Relaxed crystal structures

LaTa2O5N (P4/mmm), relaxed in r2SCAN:
{"group": "P4/mmm", "cell": {"a": 3.957, "c": 8.01}, "sites": [["La", "1a", 0, 0, 0], ["Ta", "2h", 0.5, 0.5, 0.2591], ["N", "1c", 0.5, 0.5, 0], ["O", "1d", 0.5, 0.5, 0.5], ["O", "4i", 0, 0.5, 0.2362]]}

LaAgTi2O6 (R32), relaxed in r2SCAN:
{"group": "R32", "cell": {"a": 5.493, "c": 13.449}, "sites": [["La", "3a", 0, 0, 0], ["Ag", "3b", 0, 0, 0.5], ["Ti", "6c", 0, 0, 0.2497], ["O", "9d", 0.5527, 0, 0], ["O", "9e", 0.4506, 0, 0.5]]}

LaPdAuO4 (C2/c), relaxed in r2SCAN:
{"group": "I2/a", "cell": {"a": 6.149, "b": 10.208, "c": 6.044, "beta": 89.7}, "sites": [["La", "4e", 0.25, 0.6232, 0], ["Pd", "4a", 0, 0, 0], ["Au", "4d", 0.25, 0.25, 0.25], ["O", "8f", 0.0973, 0.0752, 0.2946], ["O", "8f", 0.9583, 0.1754, 0.8474]]}

La2Pt2O7 (Fd-3m), relaxed in r2SCANh:
{"group": "Fd-3m", "origin": 2, "cell": {"a": 10.507}, "sites": [["La", "16d", 0.5, 0.5, 0.5], ["Pt", "16c", 0, 0, 0], ["O", "48f", 0.3305, 0.125, 0.125], ["O", "8b", 0.375, 0.375, 0.375]]}

NaLaPt2O6 (Pmn21), relaxed in r2SCAN:
{"group": "Pmn2_1", "cell": {"a": 7.818, "b": 5.626, "c": 5.491}, "sites": [["La", "2a", 0, 0.804, 0.985], ["Na", "2a", 0, 0.3095, 0.5144], ["Pt", "4b", 0.2508, 0.7474, 0.4986], ["O", "2a", 0, 0.2251, 0.1069], ["O", "2a", 0, 0.7143, 0.4021], ["O", "4b", 0.197, 0.0528, 0.6922], ["O", "4b", 0.1992, 0.548, 0.8002]]}

KLaPt2O6 (Pmn21), relaxed in r2SCAN:
{"group": "Pmn2_1", "cell": {"a": 7.947, "b": 5.669, "c": 5.626}, "sites": [["La", "2a", 0, 0.7978, 0.992], ["K", "2a", 0, 0.2882, 0.5107], ["Pt", "4b", 0.2494, 0.7448, 0.5045], ["O", "2a", 0, 0.2185, 0.0751], ["O", "2a", 0, 0.7489, 0.4126], ["O", "4b", 0.2041, 0.0297, 0.7235], ["O", "4b", 0.2066, 0.5484, 0.8046]]}

LiLaPt2O6 (Pmn21), relaxed in r2SCAN:
{"group": "Pmn2_1", "cell": {"a": 7.723, "b": 5.601, "c": 5.392}, "sites": [["La", "2a", 0, 0.8054, 0.983], ["Li", "2a", 0, 0.3169, 0.5253], ["Pt", "4b", 0.2515, 0.7472, 0.4994], ["O", "2a", 0, 0.2242, 0.1326], ["O", "2a", 0, 0.6873, 0.3988], ["O", "4b", 0.1909, 0.0593, 0.684], ["O", "4b", 0.182, 0.5295, 0.7834]]}

CaLaCoPtO6 (Pc), relaxed in r2SCAN:
{"group": "Pn", "cell": {"a": 7.695, "b": 5.506, "c": 5.43, "beta": 90.18}, "sites": [["La", "2a", 0, 0.7929, 0.99], ["Ca", "2a", -0.0018, 0.3069, 0.5126], ["Pt", "2a", 0.2503, 0.7511, 0.4983], ["Co", "2a", 0.7485, 0.7507, 0.4981], ["O", "2a", 1.0068, 0.2345, 0.0945], ["O", "2a", 0.992, 0.7236, 0.4181], ["O", "2a", 0.2015, 0.055, 0.7053], ["O", "2a", 0.7983, 0.0409, 0.6912], ["O", "2a", 0.205, 0.5338, 0.7974], ["O", "2a", 0.7929, 0.5462, 0.7836]]}

NaLaPt2O6 (P21/m), relaxed in r2SCAN:
{"group": "P2_1/m", "cell": {"a": 6.309, "b": 7.485, "c": 5.337, "beta": 106.91}, "sites": [["La", "2e", 0.1347, 0.25, 0.4953], ["Na", "2e", 0.632, 0.25, 0.5115], ["Pt", "2a", 0, 0, 0], ["Pt", "2b", 0.5, 0, 0], ["O", "2e", 0.964, 0.25, 0.8444], ["O", "2e", 0.4643, 0.25, 0.845], ["O", "4f", 0.3113, 0.0475, 0.2463], ["O", "4f", 0.8116, 0.0461, 0.2492]]}

NaLaPt2O6 (R3), relaxed in r2SCAN:
{"group": "R3", "cell": {"a": 5.464, "c": 15.501}, "sites": [["La", "3a", 0, 0, 0.357], ["Na", "3a", 0, 0, 0.6289], ["Pt", "3a", 0, 0, 0.1587], ["Pt", "3a", 0, 0, 0.8334], ["O", "9b", 0.3215, 0.0264, 0.2325], ["O", "9b", 0.6789, 0.962, 0.7577]]}
